Relaxed crystal structures

FeTeSe (P213), no spin, relaxed in r2SCAN:
{"group": "P2_13", "cell": {"a": 6.032}, "sites": [["Fe", "4a", 0.9927, 0.9927, 0.9927], ["Se", "4a", 0.3757, 0.3757, 0.3757], ["Te", "4a", 0.6275, 0.6275, 0.6275]]}

TlFeSe2 (C2/m), relaxed in r2SCAN:
{"group": "C2/m", "cell": {"a": 12.336, "b": 5.58, "c": 7.246, "beta": 119.27}, "sites": [["Tl", "4i", 0.1779, 0, 0.6389], ["Fe", "4g", 0, 0.2489, 0], ["Se", "4i", 0.5429, 0, 0.2893], ["Se", "4i", 0.1725, 0, 0.0839]]}
